Relaxed crystal structures

Fe5In3Ge2 (Cmcm), relaxed in r2SCAN:
{"group": "Cmcm", "cell": {"a": 4.142, "b": 12.424, "c": 12.37}, "sites": [["Fe", "4c", 0, 0.3425, 0.25], ["Fe", "8f", 0, 0.1522, 0.1507], ["Fe", "8f", 0, 0.4669, 0.6519], ["In", "4a", 0, 0, 0], ["In", "8f", 0, 0.3315, 0.0251], ["Ge", "4c", 0, 0.7193, 0.25], ["Ge", "4c", 0, 0.9623, 0.25]]}

Fe5Al3Ge2 (Cmcm), relaxed in r2SCAN:
{"group": "Cmcm", "cell": {"a": 4.02, "b": 11.983, "c": 11.338}, "sites": [["Fe", "4c", 0, 0.3404, 0.25], ["Fe", "8f", 0, 0.1531, 0.1393], ["Fe", "8f", 0, 0.4725, 0.6374], ["Al", "4a", 0, 0, 0], ["Al", "8f", 0, 0.329, 0.0186], ["Ge", "4c", 0, 0.7177, 0.25], ["Ge", "4c", 0, 0.9605, 0.25]]}

Fe5Ga3Si2 (Cmcm), relaxed in r2SCAN:
{"group": "Cmcm", "cell": {"a": 3.947, "b": 11.733, "c": 11.377}, "sites": [["Fe", "4c", 0, 0.3409, 0.25], ["Fe", "8f", 0, 0.1536, 0.1419], ["Fe", "8f", 0, 0.4695, 0.6425], ["Ga", "4a", 0, 0, 0], ["Ga", "8f", 0, 0.3299, 0.0232], ["Si", "4c", 0, 0.7215, 0.25], ["Si", "4c", 0, 0.9591, 0.25]]}

Fe5Ga3Sn2 (Cmcm), relaxed in r2SCAN:
{"group": "Cmcm", "cell": {"a": 4.271, "b": 12.215, "c": 11.739}, "sites": [["Fe", "4c", 0, 0.3353, 0.25], ["Fe", "8f", 0, 0.1523, 0.1323], ["Fe", "8f", 0, 0.4754, 0.6112], ["Ga", "4a", 0, 0, 0], ["Ga", "8f", 0, 0.3225, 0.0245], ["Sn", "4c", 0, 0.7084, 0.25], ["Sn", "4c", 0, 0.9629, 0.25]]}

Fe5In3Si2 (Cmcm), relaxed in r2SCAN:
{"group": "Cmcm", "cell": {"a": 4.058, "b": 12.237, "c": 12.32}, "sites": [["Fe", "4c", 0, 0.3427, 0.25], ["Fe", "8f", 0, 0.1522, 0.1528], ["Fe", "8f", 0, 0.4671, 0.6541], ["In", "4a", 0, 0, 0], ["In", "8f", 0, 0.3317, 0.0263], ["Si", "4c", 0, 0.7195, 0.25], ["Si", "4c", 0, 0.963, 0.25]]}
